Relaxed surfaces of MoIr (Pmma)

Miller indices refer to the conventional cell with roughly a = 4.4 Å, b = 2.7 Å, c = 4.8 Å. A slab's termination, or an adsorbate's site, needn't be the most stable one. Unless it was free, the lattice is the bulk crystal's, which may come from another functional.

A (100) slab (8 Ir and 8 Mo atoms), relaxed in r2SCAN:
16
Lattice="2.7597 0 0 0 4.8191 0 0 0 30.0847" pbc="T T F"
Ir 1.38 1.598 7.34
Mo 0 4.04 7.404
Mo 0 0.849 9.449
Ir 1.38 3.299 9.495
Ir 1.38 1.583 11.692
Mo 0 4.019 11.774
Mo 0 0.83 13.899
Ir 1.38 3.255 13.945
Ir 1.38 1.564 16.14
Mo 0 3.989 16.186
Mo 0 0.8 18.311
Ir 1.38 3.236 18.392
Ir 1.38 1.52 20.589
Mo 0 3.97 20.636
Mo 0 0.779 22.681
Ir 1.38 3.221 22.745

A (001) slab (6 Ir and 6 Mo atoms), relaxed in r2SCAN:
12
Lattice="2.7597 0 0 0 4.4299 0 0 0 27.3447" pbc="T T F"
Ir 1.38 3.322 7.359
Mo 0 1.107 8.052
Mo 0 3.322 9.669
Ir 1.38 1.107 10.4
Ir 1.38 3.322 12.099
Mo 0 1.107 12.859
Mo 0 3.322 14.485
Ir 1.38 1.107 15.246
Ir 1.38 3.322 16.945
Mo 0 1.107 17.676
Mo 0 3.322 19.293
Ir 1.38 1.107 19.985

A (011) slab (14 Ir and 14 Mo atoms), relaxed in r2SCAN:
28
Lattice="4.4299 0 0 0 5.5533 0 0 0 29.7899" pbc="T T F"
Ir 3.322 3.397 7.416
Mo 3.322 0.579 7.451
Ir 1.107 4.965 8.095
Mo 1.107 2.149 8.189
Ir 3.322 1.994 9.699
Mo 3.322 4.841 9.678
Mo 1.107 0.683 10.496
Ir 1.107 3.482 10.513
Ir 3.322 0.672 12.083
Mo 3.322 3.451 12.129
Ir 1.107 2.138 12.916
Mo 1.107 4.906 12.924
Mo 3.322 2.104 14.486
Ir 3.322 4.854 14.484
Ir 1.107 0.767 15.306
Mo 1.107 3.517 15.304
Mo 3.322 0.715 16.866
Ir 3.322 3.483 16.874
Mo 1.107 2.17 17.661
Ir 1.107 4.949 17.707
Ir 3.322 2.139 19.277
Mo 3.322 4.938 19.294
Mo 1.107 0.78 20.112
Ir 1.107 3.626 20.091
Mo 3.322 3.472 21.601
Ir 3.322 0.655 21.695
Mo 1.107 5.041 22.339
Ir 1.107 2.224 22.374

A (101) slab (10 Ir and 10 Mo atoms), relaxed in r2SCAN:
20
Lattice="2.7597 0 0 0 6.5458 0 0 0 30.3697" pbc="T T F"
Mo 0 6.458 7.538
Ir 1.38 1.941 8.487
Ir 1.38 4.644 8.853
Mo 0 0.113 10.008
Mo 0 2.89 10.624
Ir 1.38 4.906 11.674
Ir 1.38 1.102 12.156
Mo 0 3.124 13.293
Mo 0 5.865 13.83
Ir 1.38 1.352 14.942
Ir 1.38 4.094 15.428
Mo 0 6.127 16.539
Mo 0 2.323 17.077
Ir 1.38 4.344 18.213
Ir 1.38 0.54 18.696
Mo 0 2.557 19.746
Mo 0 5.334 20.362
Ir 1.38 0.803 21.517
Ir 1.38 3.505 21.883
Mo 0 5.534 22.832
